Relaxed structures from a DFT study of an O vacancy near the interface of Al2O3 on 4H-SiC(0001)

They can include metastable forms and reference structures, such as a clean host or a free molecule. Learned potentials proposed many of the starting structures, and made any amorphous part.

A periodic cell (Al50C75H4O80Si75, charge +1, net moment 1 μB), relaxed in r2SCAN:
284
Lattice="11.0974 0 0 -0.4268 11.0892 0 0.2194 0.2714 24.2736" pbc="T T T"
C 8.159 0.789 0.115
C 10.311 3.08 0.218
C 7.3 3.744 0.204
C 4.271 4.447 0.183
C 6.467 6.658 0.198
C 0.433 8.222 0.177
C 5.564 9.624 0.172
C 0.041 0.093 0.302
C 5.159 1.52 0.312
C 3.421 7.514 0.283
C 8.656 8.911 0.266
C 2.569 10.494 0.327
C 2.198 2.35 0.377
C 1.273 5.243 0.382
C 9.448 5.981 0.414
Si 6.467 0.264 0.804
Si 8.59 2.517 0.789
Si 5.597 3.273 0.846
Si 4.733 6.19 0.769
Si 6.876 8.396 0.791
Si 0.444 1.846 0.886
Si 7.716 5.451 0.889
Si 1.689 7.021 0.866
Si 3.919 9.206 0.92
Si 0.848 9.904 0.902
Si 8.982 10.68 0.861
Si 3.481 1.095 0.996
Si 2.624 4.064 1.009
Si 9.902 7.701 0.979
Si 10.688 4.742 1.056
C 6.456 0.297 2.721
C 8.587 2.521 2.72
C 5.592 3.272 2.749
C 4.725 6.231 2.704
C 6.892 8.438 2.709
C 3.461 1.069 2.832
C 0.48 1.807 2.777
C 2.606 4.032 2.849
C 7.72 5.474 2.776
C 1.74 6.975 2.769
C 9.875 7.708 2.832
C 3.878 9.21 2.782
C 0.902 9.927 2.782
C 9.01 10.669 2.755
C 10.704 4.743 2.882
Si 1.744 0.564 3.423
Si 9.857 1.305 3.396
Si 6.881 2.03 3.366
Si 3.903 2.798 3.442
Si 8.982 4.236 3.431
Si 6.009 4.999 3.388
Si 3.037 5.765 3.418
Si 8.151 7.205 3.403
Si 5.177 7.949 3.365
Si 2.175 8.694 3.419
Si 10.285 9.441 3.422
Si 7.304 10.163 3.378
Si 4.334 10.918 3.419
Si 0.899 3.515 3.464
Si 0.05 6.48 3.461
C 1.752 0.558 5.307
C 9.862 1.303 5.294
C 6.875 2.031 5.274
C 3.895 2.782 5.32
C 0.904 3.512 5.336
C 8.998 4.247 5.316
C 6.013 4.999 5.286
C 3.037 5.746 5.309
C 0.051 6.474 5.334
C 8.152 7.211 5.296
C 5.17 7.95 5.271
C 2.182 8.689 5.307
C 10.291 9.439 5.306
C 7.302 10.163 5.277
C 4.319 10.91 5.301
Si 6.454 0.306 5.918
Si 3.463 1.052 5.93
Si 0.473 1.785 5.94
Si 8.573 2.524 5.93
Si 5.607 3.273 5.924
Si 2.614 4.016 5.943
Si 10.712 4.744 5.947
Si 7.722 5.488 5.927
Si 4.745 6.232 5.928
Si 1.758 6.966 5.95
Si 9.86 7.711 5.932
Si 6.873 8.443 5.921
Si 3.894 9.181 5.926
Si 0.902 9.92 5.935
Si 9.005 10.666 5.922
C 6.446 0.301 7.803
C 3.464 1.049 7.811
C 0.479 1.781 7.821
C 8.571 2.523 7.818
C 5.611 3.274 7.811
C 2.616 4.008 7.826
C 10.716 4.74 7.827
C 7.733 5.491 7.81
C 4.748 6.228 7.817
C 1.758 6.954 7.831
C 9.862 7.71 7.808
C 6.87 8.441 7.81
C 3.89 9.179 7.82
C 0.908 9.91 7.817
C 9.005 10.664 7.806
Si 8.141 0.794 8.444
Si 5.177 1.545 8.429
Si 2.191 2.28 8.449
Si 10.283 3.006 8.44
Si 4.328 4.501 8.446
Si 8.576 8.936 8.443
Si 10.722 11.137 8.437
Si 7.312 3.782 8.462
Si 1.328 5.227 8.463
Si 9.438 5.989 8.45
Si 6.458 6.714 8.462
Si 3.466 7.454 8.459
Si 0.473 8.182 8.453
Si 5.597 9.668 8.464
Si 2.611 10.417 8.453
C 8.122 0.785 10.342
C 5.177 1.554 10.302
C 10.273 2.99 10.32
C 4.329 4.491 10.344
C 9.457 6.001 10.323
C 6.465 6.707 10.35
C 0.483 8.168 10.348
C 8.572 8.94 10.321
C 10.728 11.121 10.321
C 2.198 2.281 10.36
C 7.323 3.798 10.382
C 1.328 5.206 10.368
C 3.456 7.446 10.357
C 5.586 9.661 10.375
C 2.612 10.425 10.357
Si 0.475 1.765 10.907
Si 8.56 2.506 10.903
Si 5.622 3.268 10.931
Si 2.625 4.004 10.95
Si 0.909 9.889 10.95
Si 9 10.657 10.911
Si 6.408 0.301 10.984
Si 3.488 1.066 10.957
Si 10.69 4.727 10.952
Si 7.785 5.543 11.043
Si 4.763 6.222 10.956
Si 1.751 6.921 10.963
Si 9.858 7.723 10.959
Si 6.874 8.426 11.006
Si 3.878 9.167 10.96
H 0.498 1.719 12.385
H 4.727 6.194 12.448
O 10.584 4.648 12.538
O 9.087 10.73 12.55
O 6.194 0.369 12.623
O 3.63 1.149 12.638
O 8.456 2.442 12.572
O 5.61 3.183 12.607
O 2.774 4.007 12.634
O 1.832 6.869 12.628
O 9.75 7.894 12.614
O 6.911 8.293 12.607
O 3.754 9.257 12.619
O 0.899 9.7 12.598
O 7.999 5.705 12.676
Al 4.256 10.841 13.481
Al 4.014 2.883 13.562
Al 8.116 7.422 13.552
Al 2.029 8.477 13.647
Al 6.906 2.329 13.741
Al 9.359 4.077 13.663
Al 10.171 9.432 13.671
Al 9.579 1.036 13.762
Al 2.558 5.405 13.922
O 10.333 2.607 14.178
O 10.494 11.109 14.427
O 7.973 1.013 14.613
O 5.126 1.913 14.643
O 7.733 3.746 14.593
O 8.706 8.906 14.613
O 2.733 10.144 14.609
O 3.931 4.365 14.735
O 2.893 7.062 14.716
O 0.482 8.728 14.734
O 2.057 1.669 14.894
Al 1.115 11.047 14.854
O 1.274 4.537 14.974
Al 0.727 2.787 15.073
O 9.761 5.21 15.057
O 5.163 10.453 15.146
O 7.634 6.813 15.246
Al 7.947 5.119 15.711
Al 6.702 11.165 15.786
Al 0.136 5.476 15.974
Al 3.837 9.583 16.05
Al 8.163 8.372 16.207
Al 4.74 1.326 16.252
Al 4.438 4.349 16.414
Al 2.854 7.129 16.466
Al 0.387 8.599 16.528
O 0.977 6.869 16.629
O 0.629 10.631 16.609
O 11.024 2.361 16.681
O 6.219 4.362 16.76
O 4.543 7.988 16.81
O 2.309 8.838 16.811
O 6.398 1.357 16.902
O 7.385 9.998 16.909
O 4.039 2.724 17.149
O 9.733 8.469 17.122
O 3.511 11.054 17.085
O 8.871 5.019 17.32
O 3.259 5.506 17.263
Al 0.28 0.877 17.559
Al 6.854 2.93 17.676
O 0.335 4.703 17.656
O 7.314 7.442 17.72
Al 10.042 3.539 17.754
Al 1.957 10.334 17.874
O 8.532 2.585 18.065
Al 5.643 7.76 18.176
O 1.883 0.968 18.442
Al 1.89 5.143 18.391
Al 8.621 6.421 18.355
O 9.682 11.212 18.55
Al 3.263 2.065 18.589
O 0.587 9.079 18.641
Al 7.156 10.292 18.691
Al 9.901 9.032 18.913
O 5.601 9.436 18.923
O 2.355 3.522 19.19
O 10.599 2.631 19.276
O 6.139 3.439 19.342
O 2.854 9.643 19.293
Al 9.146 1.446 19.391
O 9.82 7.202 19.389
O 7.359 0.791 19.55
O 4.563 1.122 19.538
O 5.301 6.461 19.486
O 8.259 9.323 19.636
O 1.78 6.464 19.682
Al 4.342 10.42 19.657
O 8.079 5.505 19.769
Al 1.73 8.315 19.778
Al 6.415 5.105 19.939
Al 0.98 2.869 20.13
Al 5.909 2.046 20.45
Al 9.397 6.277 20.914
Al 4.307 6.981 20.983
O 10.308 9.67 21.045
O 1.49 1.4 21.058
O 9.579 1.121 21.201
O 0.67 4.221 21.189
Al 8.536 9.187 21.432
O 4.42 10.174 21.425
Al 11.126 0.295 21.511
Al 1.489 5.835 21.47
O 1.539 8.873 21.474
O 4.404 2.608 21.589
O 3.389 5.53 21.615
O 10.999 6.853 21.698
O 8.25 7.396 21.697
O 7.179 2.32 21.789
O 6.41 5.112 21.776
O 5.675 7.848 21.795
O 9.23 4.688 22.002
O 7.225 10.331 21.951
Al 2.956 1.548 22.122
Al 2.953 9.495 22.257
Al 8.219 0.918 22.385
Al 7.64 3.944 22.514
Al 6.837 6.764 22.537
Al -0.011 8.534 22.49
Al 5.725 9.538 22.49
Al 3.958 4.126 22.623
Al 10.821 4.225 22.742
O 3.546 8.116 23.12
O 9.34 9.144 23.128
O 2.712 11.083 23.05
O 0.396 0.336 23.152
O 2.586 2.899 23.178
O 1.195 5.297 23.229
H 5.349 1.788 23.492
H 9.719 6.3 23.6

A periodic cell (Al50C75H4O80Si75, charge +2), relaxed in r2SCAN:
284
Lattice="11.0974 0 0 -0.4268 11.0892 0 0.2194 0.2714 24.2736" pbc="T T T"
C 8.148 0.81 0.116
C 10.3 3.103 0.215
C 7.279 3.773 0.196
C 4.261 4.456 0.184
C 6.472 6.68 0.221
C 0.435 8.241 0.173
C 5.556 9.641 0.176
C 0.034 0.117 0.314
C 5.148 1.535 0.316
C 3.426 7.519 0.294
C 8.651 8.935 0.273
C 2.562 10.502 0.338
C 2.183 2.358 0.395
C 1.269 5.26 0.387
C 9.445 6.001 0.416
Si 6.458 0.282 0.814
Si 8.579 2.539 0.787
Si 4.729 6.201 0.786
Si 6.873 8.425 0.811
Si 0.429 1.865 0.904
Si 5.585 3.286 0.858
Si 7.717 5.469 0.909
Si 1.688 7.035 0.876
Si 3.916 9.215 0.935
Si 0.838 9.924 0.914
Si 8.974 10.703 0.87
Si 3.472 1.105 1.008
Si 2.612 4.077 1.022
Si 9.898 7.723 0.984
Si 10.683 4.76 1.064
C 6.449 0.313 2.725
C 8.578 2.541 2.717
C 4.723 6.242 2.71
C 6.887 8.456 2.719
C 3.454 1.082 2.839
C 0.47 1.827 2.787
C 5.585 3.287 2.753
C 7.716 5.489 2.785
C 1.735 6.991 2.774
C 9.87 7.726 2.834
C 3.872 9.224 2.79
C 0.895 9.943 2.788
C 9.003 10.688 2.759
C 2.6 4.047 2.857
C 10.699 4.76 2.886
Si 1.736 0.581 3.433
Si 9.847 1.323 3.404
Si 6.875 2.045 3.374
Si 8.978 4.251 3.44
Si 6.005 5.012 3.4
Si 3.031 5.78 3.428
Si 8.147 7.221 3.413
Si 5.172 7.963 3.376
Si 2.168 8.71 3.429
Si 10.278 9.459 3.431
Si 7.298 10.181 3.389
Si 4.327 10.932 3.429
Si 3.897 2.812 3.452
Si 0.892 3.532 3.476
Si 0.044 6.497 3.469
C 1.745 0.573 5.313
C 9.854 1.319 5.298
C 6.869 2.046 5.278
C 3.89 2.796 5.326
C 0.899 3.528 5.343
C 8.993 4.261 5.321
C 6.009 5.013 5.292
C 3.032 5.761 5.314
C 0.045 6.489 5.339
C 8.147 7.226 5.301
C 5.165 7.964 5.277
C 2.176 8.704 5.312
C 10.284 9.455 5.311
C 7.296 10.178 5.284
C 4.314 10.924 5.308
Si 6.448 0.321 5.925
Si 3.457 1.066 5.938
Si 0.466 1.801 5.947
Si 8.566 2.539 5.938
Si 5.602 3.287 5.932
Si 7.717 5.502 5.935
Si 4.74 6.245 5.936
Si 9.854 7.726 5.939
Si 6.867 8.457 5.929
Si 3.888 9.195 5.934
Si 0.896 9.935 5.942
Si 8.998 10.681 5.929
Si 2.609 4.03 5.951
Si 10.706 4.759 5.955
Si 1.752 6.981 5.957
C 6.441 0.315 7.808
C 3.459 1.062 7.816
C 0.473 1.794 7.825
C 8.565 2.537 7.824
C 5.606 3.287 7.817
C 2.611 4.021 7.832
C 10.71 4.754 7.833
C 7.728 5.505 7.816
C 4.743 6.241 7.822
C 1.753 6.968 7.836
C 9.857 7.724 7.814
C 6.864 8.454 7.815
C 3.885 9.192 7.824
C 0.902 9.923 7.821
C 8.999 10.678 7.811
Si 8.135 0.808 8.449
Si 5.171 1.558 8.435
Si 10.278 3.02 8.445
Si 8.57 8.95 8.447
Si 10.717 11.151 8.441
Si 2.185 2.293 8.455
Si 7.307 3.795 8.468
Si 4.323 4.513 8.453
Si 1.323 5.24 8.468
Si 9.433 6.002 8.456
Si 6.453 6.726 8.468
Si 3.46 7.466 8.463
Si 0.468 8.196 8.459
Si 5.591 9.681 8.469
Si 2.605 10.43 8.457
C 8.117 0.799 10.348
C 5.172 1.566 10.308
C 10.268 3.002 10.324
C 9.452 6.012 10.33
C 8.566 8.952 10.325
C 10.722 11.134 10.324
C 2.193 2.293 10.366
C 7.318 3.81 10.388
C 4.324 4.502 10.351
C 1.323 5.217 10.372
C 6.46 6.718 10.355
C 3.451 7.457 10.359
C 0.478 8.181 10.353
C 5.58 9.674 10.38
C 2.607 10.437 10.36
Si 0.469 1.777 10.911
Si 8.557 2.519 10.906
Si 5.617 3.28 10.938
Si 8.995 10.668 10.912
Si 6.404 0.314 10.987
Si 3.483 1.077 10.959
Si 2.62 4.014 10.954
Si 10.687 4.738 10.956
Si 7.779 5.554 11.047
Si 4.757 6.234 10.961
Si 1.746 6.931 10.963
Si 9.852 7.735 10.959
Si 6.867 8.438 11.008
Si 3.872 9.177 10.96
Si 0.904 9.903 10.951
H 0.489 1.73 12.389
O 10.585 4.652 12.543
H 4.718 6.206 12.454
O 6.193 0.384 12.629
O 3.625 1.154 12.643
O 8.459 2.46 12.58
O 5.606 3.189 12.615
O 2.771 4.013 12.641
O 1.83 6.876 12.628
O 9.74 7.904 12.615
O 6.9 8.303 12.61
O 3.745 9.263 12.62
O 0.896 9.721 12.603
O 9.086 10.741 12.551
O 7.994 5.711 12.684
Al 8.11 7.43 13.542
Al 4.252 10.847 13.472
Al 4.009 2.883 13.567
Al 2.024 8.48 13.634
Al 6.901 2.332 13.739
Al 9.357 4.074 13.657
Al 10.16 9.443 13.66
Al 9.579 1.044 13.762
Al 2.559 5.409 13.918
O 10.332 2.612 14.196
O 10.491 11.114 14.43
O 7.973 1.018 14.614
O 7.73 3.748 14.61
O 8.689 8.927 14.606
O 2.729 10.151 14.61
O 5.12 1.913 14.654
O 3.928 4.363 14.745
O 2.891 7.063 14.717
O 0.468 8.711 14.713
Al 1.118 11.061 14.827
O 2.064 1.678 14.893
O 1.278 4.544 14.987
Al 0.734 2.796 15.071
O 9.766 5.216 15.053
O 5.157 10.448 15.141
O 7.634 6.823 15.249
Al 7.972 5.132 15.7
Al 6.7 11.152 15.767
Al 0.137 5.477 15.979
Al 3.833 9.571 16.033
Al 8.145 8.379 16.186
Al 4.732 1.305 16.254
Al 4.433 4.335 16.42
Al 2.849 7.122 16.463
Al 0.381 8.6 16.49
O 0.967 6.872 16.645
O 0.641 10.63 16.586
O 11.051 2.373 16.697
O 6.212 4.364 16.797
O 4.54 7.984 16.809
O 2.3 8.828 16.792
O 6.394 1.332 16.901
O 7.368 9.993 16.915
O 9.717 8.457 17.102
O 3.529 11.022 17.111
O 4.038 2.706 17.163
O 8.889 5.034 17.315
O 3.263 5.505 17.275
Al 0.302 0.87 17.539
Al 6.864 2.901 17.638
O 0.34 4.719 17.688
O 7.318 7.444 17.734
Al 10.053 3.543 17.757
Al 1.965 10.307 17.861
O 8.541 2.58 18.046
Al 5.645 7.767 18.16
Al 8.686 6.47 18.317
O 1.894 0.934 18.449
Al 1.905 5.149 18.405
O 9.692 11.206 18.53
Al 3.255 2.052 18.6
O 0.55 9.134 18.612
Al 7.122 10.305 18.689
Al 9.867 9.11 18.852
O 5.594 9.419 18.943
O 2.355 3.521 19.204
O 10.586 2.636 19.291
O 6.159 3.41 19.323
O 2.86 9.508 19.28
Al 9.147 1.444 19.379
O 9.851 7.264 19.38
O 5.315 6.431 19.471
O 7.343 0.807 19.55
O 4.544 1.087 19.558
O 8.265 9.38 19.642
O 8.141 5.529 19.741
O 1.849 6.502 19.712
Al 1.599 8.312 19.748
Al 4.301 10.378 19.653
Al 6.499 5.077 19.793
Al 0.965 2.895 20.141
Al 5.914 2.019 20.431
Al 9.42 6.315 20.887
O 1.475 1.417 21.052
O 10.359 9.697 21.075
O 9.557 1.112 21.196
O 0.647 4.261 21.183
Al 4.741 6.531 21.179
Al 8.559 9.252 21.43
O 4.378 10.099 21.415
Al 11.12 0.33 21.532
Al 1.493 5.863 21.483
O 1.601 8.76 21.471
O 4.386 2.589 21.596
O 3.399 5.487 21.633
O 6.304 5.257 21.68
O 10.998 6.86 21.694
O 8.295 7.451 21.669
O 7.163 2.362 21.781
O 5.714 7.847 21.816
O 7.202 10.353 21.949
O 9.183 4.737 22.005
Al 2.932 1.534 22.122
Al 2.938 9.477 22.312
Al 8.201 0.943 22.393
Al 7.603 3.978 22.511
Al -0.009 8.54 22.497
Al 5.706 9.552 22.498
Al 6.956 6.85 22.592
Al 3.911 4.056 22.669
Al 10.795 4.268 22.746
O 2.7 11.078 23.05
O 3.582 8.095 23.126
O 9.336 9.182 23.133
O 0.407 0.402 23.166
O 2.555 2.88 23.186
O 1.202 5.316 23.228
H 5.34 1.798 23.496
H 9.713 6.318 23.601

A periodic cell (Al50C75H4O80Si75, charge +2), relaxed in HSE06:
284
Lattice="11.0974 0 0 -0.4268 11.0892 0 0.2194 0.2714 24.2736" pbc="T T T"
C 8.148 0.811 0.118
C 10.301 3.108 0.218
C 7.28 3.774 0.199
C 4.264 4.458 0.188
C 6.474 6.682 0.225
C 0.436 8.244 0.175
C 5.558 9.641 0.183
C 0.035 0.121 0.312
C 5.149 1.538 0.322
C 3.429 7.526 0.296
C 8.654 8.935 0.268
C 2.562 10.508 0.321
C 2.186 2.361 0.391
C 1.27 5.262 0.376
C 9.447 6.002 0.418
Si 6.459 0.283 0.818
Si 8.581 2.54 0.79
Si 4.73 6.205 0.791
Si 6.877 8.428 0.817
Si 0.432 1.869 0.907
Si 5.586 3.288 0.865
Si 7.72 5.47 0.913
Si 1.691 7.036 0.877
Si 3.914 9.222 0.94
Si 0.842 9.93 0.915
Si 8.977 10.704 0.872
Si 3.472 1.107 1.012
Si 2.611 4.08 1.023
Si 9.899 7.726 0.988
Si 10.687 4.762 1.067
C 6.451 0.315 2.727
C 8.58 2.543 2.717
C 4.726 6.244 2.712
C 6.89 8.458 2.72
C 3.456 1.083 2.842
C 0.472 1.829 2.788
C 5.588 3.289 2.756
C 7.719 5.49 2.787
C 1.738 6.992 2.773
C 9.873 7.728 2.836
C 3.874 9.228 2.794
C 0.898 9.944 2.787
C 9.005 10.689 2.76
C 2.602 4.049 2.857
C 10.703 4.763 2.888
Si 1.738 0.582 3.432
Si 9.85 1.325 3.402
Si 6.877 2.046 3.373
Si 8.982 4.253 3.439
Si 6.007 5.014 3.4
Si 3.034 5.782 3.427
Si 8.15 7.223 3.412
Si 5.174 7.966 3.375
Si 2.171 8.712 3.428
Si 10.281 9.461 3.429
Si 7.301 10.183 3.388
Si 4.33 10.935 3.43
Si 3.899 2.813 3.451
Si 0.895 3.534 3.475
Si 0.048 6.499 3.468
C 1.748 0.574 5.311
C 9.857 1.321 5.295
C 6.872 2.048 5.275
C 3.893 2.799 5.324
C 0.902 3.529 5.341
C 8.996 4.262 5.318
C 6.012 5.015 5.289
C 3.035 5.763 5.311
C 0.049 6.491 5.336
C 8.15 7.228 5.298
C 5.167 7.966 5.274
C 2.178 8.705 5.309
C 10.287 9.457 5.308
C 7.299 10.18 5.28
C 4.317 10.926 5.306
Si 6.451 0.323 5.92
Si 3.46 1.068 5.933
Si 0.469 1.802 5.942
Si 8.569 2.54 5.932
Si 5.606 3.289 5.927
Si 2.612 4.032 5.947
Si 10.71 4.761 5.949
Si 7.72 5.504 5.929
Si 4.743 6.248 5.931
Si 9.857 7.728 5.933
Si 6.87 8.459 5.922
Si 3.891 9.197 5.929
Si 0.899 9.936 5.937
Si 9.001 10.684 5.923
Si 1.755 6.983 5.952
C 6.444 0.317 7.802
C 3.462 1.065 7.81
C 0.477 1.796 7.819
C 8.568 2.538 7.817
C 5.611 3.289 7.81
C 2.614 4.023 7.827
C 10.714 4.755 7.826
C 7.732 5.506 7.807
C 4.746 6.243 7.815
C 1.756 6.969 7.83
C 9.861 7.725 7.806
C 6.867 8.456 7.806
C 3.887 9.194 7.817
C 0.906 9.925 7.815
C 9.002 10.68 7.804
Si 8.138 0.809 8.441
Si 5.175 1.56 8.426
Si 2.19 2.295 8.448
Si 10.28 3.021 8.434
Si 4.327 4.515 8.444
Si 9.437 6.004 8.446
Si 0.471 8.198 8.45
Si 8.573 8.951 8.436
Si 2.609 10.432 8.449
Si 10.72 11.152 8.432
Si 7.311 3.797 8.46
Si 1.326 5.241 8.462
Si 6.457 6.729 8.455
Si 3.463 7.469 8.453
Si 5.594 9.683 8.459
C 8.119 0.799 10.34
C 5.177 1.568 10.297
C 10.271 3.002 10.309
C 4.331 4.503 10.339
C 9.456 6.014 10.318
C 6.463 6.721 10.337
C 3.454 7.459 10.346
C 0.482 8.182 10.342
C 8.569 8.954 10.311
C 10.727 11.134 10.312
C 2.197 2.295 10.357
C 7.325 3.813 10.378
C 1.326 5.217 10.367
C 5.583 9.675 10.367
C 2.61 10.441 10.351
Si 3.488 1.08 10.949
Si 0.471 1.778 10.894
Si 8.562 2.52 10.895
Si 5.625 3.281 10.922
Si 2.628 4.016 10.943
Si 10.686 4.736 10.942
Si 4.762 6.237 10.942
Si 9.855 7.737 10.944
Si 3.874 9.18 10.945
Si 0.908 9.903 10.94
Si 9 10.669 10.896
Si 6.405 0.314 10.975
Si 7.782 5.561 11.033
Si 1.751 6.934 10.952
Si 6.87 8.438 10.992
H 0.487 1.73 12.372
H 4.728 6.212 12.434
O 10.572 4.637 12.525
O 9.093 10.737 12.534
O 6.189 0.379 12.616
O 3.635 1.162 12.633
O 8.469 2.455 12.569
O 5.624 3.187 12.599
O 2.791 4.015 12.628
O 1.838 6.882 12.614
O 9.743 7.907 12.598
O 6.903 8.308 12.592
O 3.746 9.267 12.604
O 0.899 9.718 12.589
O 7.983 5.732 12.662
Al 4.041 2.891 13.544
Al 8.109 7.427 13.52
Al 4.249 10.847 13.457
Al 2.032 8.477 13.616
Al 10.156 9.435 13.643
Al 6.91 2.328 13.729
Al 9.377 4.033 13.652
Al 9.579 1.023 13.753
Al 2.568 5.388 13.918
O 10.345 2.58 14.186
O 10.476 11.09 14.429
O 7.971 1.008 14.601
O 5.133 1.922 14.645
O 7.746 3.742 14.594
O 8.69 8.914 14.591
O 2.733 10.124 14.601
O 3.935 4.35 14.738
O 2.89 7.042 14.706
O 0.481 8.733 14.703
Al 1.1 11.006 14.828
O 2.045 1.62 14.911
O 1.29 4.506 14.98
O 9.791 5.176 15.046
Al 0.74 2.756 15.074
O 5.139 10.471 15.147
O 7.662 6.809 15.236
Al 8.015 5.124 15.677
Al 6.698 11.152 15.763
Al 0.155 5.441 15.974
Al 3.822 9.563 16.031
Al 4.734 1.28 16.234
Al 8.154 8.368 16.172
Al 4.433 4.306 16.416
Al 2.846 7.104 16.45
Al 0.383 8.585 16.477
O 0.963 6.856 16.614
O 0.629 10.6 16.595
O 11.046 2.356 16.698
O 6.2 4.335 16.802
O 4.535 7.977 16.802
O 2.294 8.808 16.792
O 6.395 1.322 16.895
O 7.368 9.984 16.902
O 9.722 8.443 17.092
O 3.52 11.008 17.111
O 4.031 2.677 17.151
O 8.899 5.028 17.305
O 3.259 5.487 17.267
Al 0.3 0.853 17.539
Al 6.862 2.886 17.64
O 0.35 4.701 17.683
O 7.319 7.439 17.719
Al 10.058 3.528 17.758
Al 1.957 10.285 17.864
O 8.542 2.577 18.052
Al 5.647 7.761 18.149
Al 8.683 6.461 18.306
Al 1.913 5.125 18.406
O 1.889 0.912 18.451
O 9.686 11.198 18.523
Al 3.254 2.022 18.588
O 0.548 9.115 18.625
Al 7.128 10.296 18.682
Al 9.864 9.091 18.837
O 5.597 9.411 18.936
O 2.355 3.495 19.2
O 10.589 2.623 19.295
O 6.163 3.397 19.328
O 2.858 9.491 19.28
Al 9.149 1.43 19.377
O 9.841 7.256 19.373
O 7.349 0.796 19.544
O 5.326 6.418 19.464
O 4.546 1.073 19.561
O 8.275 9.378 19.642
O 8.144 5.521 19.732
O 1.848 6.482 19.71
Al 4.3 10.361 19.651
Al 6.506 5.065 19.784
Al 1.6 8.293 19.753
Al 0.967 2.88 20.145
Al 5.911 2.01 20.431
Al 9.413 6.313 20.881
O 1.475 1.407 21.064
O 10.366 9.689 21.102
O 9.554 1.095 21.198
O 0.653 4.245 21.194
Al 4.765 6.499 21.174
Al 8.562 9.25 21.435
O 4.373 10.084 21.415
Al 11.117 0.323 21.548
Al 1.494 5.85 21.481
O 1.611 8.728 21.479
O 4.38 2.576 21.604
O 3.407 5.481 21.635
O 6.305 5.251 21.672
O 10.993 6.845 21.69
O 8.293 7.449 21.665
O 7.161 2.354 21.781
O 5.708 7.828 21.819
O 9.178 4.737 22.003
O 7.195 10.34 21.953
Al 2.931 1.526 22.134
Al 2.937 9.464 22.317
Al 8.195 0.931 22.394
Al 7.606 3.969 22.514
Al -0.012 8.526 22.501
Al 5.697 9.533 22.506
Al 6.961 6.845 22.595
Al 3.914 4.048 22.676
Al 10.791 4.282 22.751
O 9.325 9.168 23.146
O 2.704 11.065 23.065
O 0.407 0.405 23.177
O 2.565 2.87 23.204
O 1.204 5.321 23.234
O 3.606 8.115 23.152
H 5.341 1.804 23.502
H 9.713 6.319 23.603
